Relaxed crystal structures

BiRuF7 (I4/m), relaxed in r2SCAN+rVV10:
{"group": "I4/m", "cell": {"a": 8.225, "c": 7.739}, "sites": [["Bi", "4d", 0, 0.5, 0.25], ["Ru", "4e", 0, 0, 0.2493], ["F", "2a", 0, 0, 0], ["F", "2b", 0, 0, 0.5], ["F", "8h", 0.0571, 0.3584, 0], ["F", "16i", 0.0857, 0.7853, 0.2602]]}

BiRuF7 (P21), relaxed in r2SCAN+rVV10:
{"group": "P2_1", "cell": {"a": 5.955, "b": 5.383, "c": 8.267, "beta": 99.77}, "sites": [["Bi", "2a", 0.1637, 0.25, 0.1839], ["Ru", "2a", 0.6968, 0.7656, 0.2794], ["F", "2a", 0.8607, 0.0837, 0.278], ["F", "2a", 0.4113, 0.9335, 0.2894], ["F", "2a", 0.528, 0.4597, 0.2728], ["F", "2a", 0.9857, 0.5974, 0.2817], ["F", "2a", 0.6266, 0.78, 0.0466], ["F", "2a", 0.76, 0.762, 0.5082], ["F", "2a", -0.0747, 0.414, 0.9732]]}

BiRuF7 (P-1), relaxed in r2SCAN+rVV10:
{"group": "P-1", "cell": {"a": 5.662, "b": 5.534, "c": 8.228, "alpha": 82.44, "beta": 84.87, "gamma": 89.42}, "sites": [["Bi", "2i", 0.8258, 0.8361, 0.1839], ["Ru", "2i", 0.2945, 0.2908, 0.2861], ["F", "2i", 0.4639, 0.5946, 0.2529], ["F", "2i", 0.1175, -0.0201, 0.3155], ["F", "2i", -0.0023, 0.4592, 0.2468], ["F", "2i", 0.5888, 0.1165, 0.3225], ["F", "2i", 0.2337, 0.3168, 0.5091], ["F", "2i", 0.3535, 0.2576, 0.0594], ["F", "2i", 0.8671, 0.1836, 0.0069]]}

BiRuF7 (C2/m), relaxed in r2SCAN+rVV10:
{"group": "C2/m", "cell": {"a": 14.068, "b": 7.498, "c": 4.406, "beta": 92.25}, "sites": [["Bi", "4i", 0.1262, 0, 0.3112], ["Ru", "4i", 0.3447, 0, 0.9991], ["F", "4i", 0.0468, 0, 0.7513], ["F", "4i", 0.2256, 0, 0.7565], ["F", "4i", 0.447, 0, 0.257], ["F", "8j", 0.0994, 0.3008, 0.2381], ["F", "8j", 0.2213, 0.3331, 0.7544]]}

BiRuF7 (P21/c), relaxed in r2SCAN+rVV10:
{"group": "P2_1/c", "cell": {"a": 9.044, "b": 5.386, "c": 12.162, "beta": 117.64}, "sites": [["Bi", "4e", 0.1909, 0.2383, 0.2671], ["Ru", "4e", 0.2679, 0.7544, 0.54], ["F", "4e", 0.266, 0.0693, 0.4586], ["F", "4e", 0.2492, 0.9254, 0.6736], ["F", "4e", 0.2754, 0.4499, 0.6257], ["F", "4e", 0.291, 0.5768, 0.4095], ["F", "4e", 0.0329, 0.7483, 0.4509], ["F", "4e", 0.5012, 0.7783, 0.6306], ["F", "4e", 0.9695, 0.393, 0.2716]]}

BiRuF7 (P1), relaxed in r2SCAN+rVV10:
{"group": "P1", "cell": {"a": 9.824, "b": 7.209, "c": 8.148, "alpha": 33.96, "beta": 67.62, "gamma": 51.18}, "sites": [["Bi", "1a", 0.5, 0.02, 0.74], ["Bi", "1a", 0.4738, -0.1828, 0.4608], ["Ru", "1a", -0.0389, -0.2608, 0.5082], ["Ru", "1a", -0.025, 0.235, 0.5005], ["F", "1a", 0.0909, 0.1777, 0.8918], ["F", "1a", 0.9461, 0.8491, 0.6733], ["F", "1a", 0.2035, 0.6113, 0.4867], ["F", "1a", 0.8354, 0.3117, 0.1141], ["F", "1a", 0.1572, 0.175, 0.3089], ["F", "1a", 0.9839, 0.6373, 0.3311], ["F", "1a", 0.5413, 0.5178, 0.8853], ["F", "1a", 0.7951, 0.3, 0.6881], ["F", "1a", 0.1774, -0.2019, 0.8386], ["F", "1a", 0.7758, 0.6789, 1.1532], ["F", "1a", 0.7152, 0.8744, 0.5325], ["F", "1a", 0.3603, 0.2913, 0.3742], ["F", "1a", 0.4433, 0.3261, 0.8141], ["F", "1a", 0.5236, 0.5179, 0.3602]]}

BiRuF7 (P212121), relaxed in r2SCAN+rVV10:
{"group": "P2_12_12_1", "cell": {"a": 11.813, "b": 5.404, "c": 8.239}, "sites": [["Bi", "4a", 0.0776, 0.2411, 0.4164], ["Ru", "4a", 0.8433, 0.7516, 0.5666], ["F", "4a", 0.9281, 0.0624, 0.5607], ["F", "4a", 0.6984, 0.9201, 0.5852], ["F", "4a", 0.7596, 0.4442, 0.5654], ["F", "4a", 0.9866, 0.5779, 0.5491], ["F", "4a", 0.8228, 0.773, 0.3398], ["F", "4a", 0.8567, 0.7365, 0.7931], ["F", "4a", 0.9629, 0.4035, 0.2355]]}

BiRuF7 (P21/c), relaxed in r2SCAN+rVV10:
{"group": "P2_1/n", "cell": {"a": 5.271, "b": 11.971, "c": 8.018, "beta": 96.75}, "sites": [["Bi", "4e", 0.2071, 0.0857, 0.1573], ["Ru", "4e", 0.7559, 0.8517, 0.3313], ["F", "4e", 0.4522, 0.7644, 0.3682], ["F", "4e", 0.0624, 0.9364, 0.3043], ["F", "4e", 0.5796, -0.0133, 0.3454], ["F", "4e", 0.9264, 0.7186, 0.2919], ["F", "4e", 0.8567, 0.8487, 0.5721], ["F", "4e", 0.6549, 0.8539, 0.0894], ["F", "4e", 0.8201, 0.0645, 1.0327]]}

BiRuF7 (Pnma), relaxed in r2SCAN+rVV10:
{"group": "Pnma", "cell": {"a": 6.475, "b": 10.508, "c": 7.032}, "sites": [["Bi", "4c", 0.0209, 0.25, 0.4505], ["Ru", "4a", 0, 0, 0], ["F", "4c", 0.2597, 0.25, 0.2492], ["F", "8d", 0.0092, 0.0573, 0.2675], ["F", "8d", 0.2015, 0.1195, 0.9341], ["F", "8d", 0.2183, 0.6188, 0.0697]]}

BiRuF7 (P21/c), relaxed in r2SCAN+rVV10:
{"group": "P2_1/c", "cell": {"a": 8.216, "b": 5.373, "c": 12.152, "beta": 101.96}, "sites": [["Bi", "4e", 0.8111, 0.2395, 0.1723], ["Ru", "4e", 0.7288, 0.7528, 0.4059], ["F", "4e", 0.7145, 0.0639, 0.3206], ["F", "4e", 0.7435, 0.9263, 0.5477], ["F", "4e", 0.742, 0.4471, 0.4906], ["F", "4e", 0.7095, 0.5754, 0.2646], ["F", "4e", 0.9631, 0.7747, 0.4293], ["F", "4e", 0.4965, 0.7366, 0.3864], ["F", "4e", 0.0294, 0.3919, 0.29]]}

BiRuF7 (P21/c), relaxed in r2SCAN+rVV10:
{"group": "P2_1/n", "cell": {"a": 14.562, "b": 4.544, "c": 7.105, "beta": 101.94}, "sites": [["Bi", "4e", 0.2536, 0.3683, 0.0001], ["Ru", "2a", 0, 0, 0], ["Ru", "2d", 0, 0, 0.5], ["F", "4e", 0.0068, 0.1883, 0.2518], ["F", "4e", 0.0893, 0.2804, 0.9329], ["F", "4e", 0.0681, 0.6768, 0.4406], ["F", "4e", 0.1248, 0.1542, 0.5914], ["F", "4e", 0.1045, 0.7782, 0.1089], ["F", "4e", 0.2139, 0.2427, 0.3103], ["F", "4e", 0.1991, 0.7041, 0.8006]]}

BiRuF7 (Pnnm), relaxed in r2SCAN+rVV10:
{"group": "Pnnm", "cell": {"a": 4.973, "b": 4.926, "c": 20.287}, "sites": [["Bi", "4e", 0, 0, 0.1919], ["Ru", "4e", 0, 0, 0.4249], ["F", "4g", 0.2829, 0.3487, 0], ["F", "8h", 0.1508, 0.259, 0.272], ["F", "8h", 0.2178, 0.3081, 0.4231], ["F", "8h", 0.2391, 0.8492, 0.3596]]}

BiRuF7 (Pnnm), no spin, relaxed in r2SCAN+rVV10:
{"group": "Pnnm", "cell": {"a": 4.944, "b": 4.914, "c": 20.421}, "sites": [["Bi", "4e", 0, 0, 0.1919], ["Ru", "4e", 0, 0, 0.4247], ["F", "4g", 0.2902, 0.3546, 0], ["F", "8h", 0.1491, 0.2596, 0.2718], ["F", "8h", 0.2177, 0.3116, 0.4218], ["F", "8h", 0.2392, 0.852, 0.3592]]}

BiRuF7 (Pnnm), no spin, relaxed in r2SCAN+rVV10:
{"group": "Pnnm", "cell": {"a": 4.964, "b": 4.986, "c": 18.809}, "sites": [["Bi", "4e", 0, 0, 0.1865], ["Ru", "4e", 0, 0, 0.4369], ["F", "4g", 0.2344, 0.326, 0], ["F", "8h", 0.1537, 0.2611, 0.2714], ["F", "8h", 0.2228, 0.313, 0.4273], ["F", "8h", 0.2281, 0.8574, 0.3661]]}
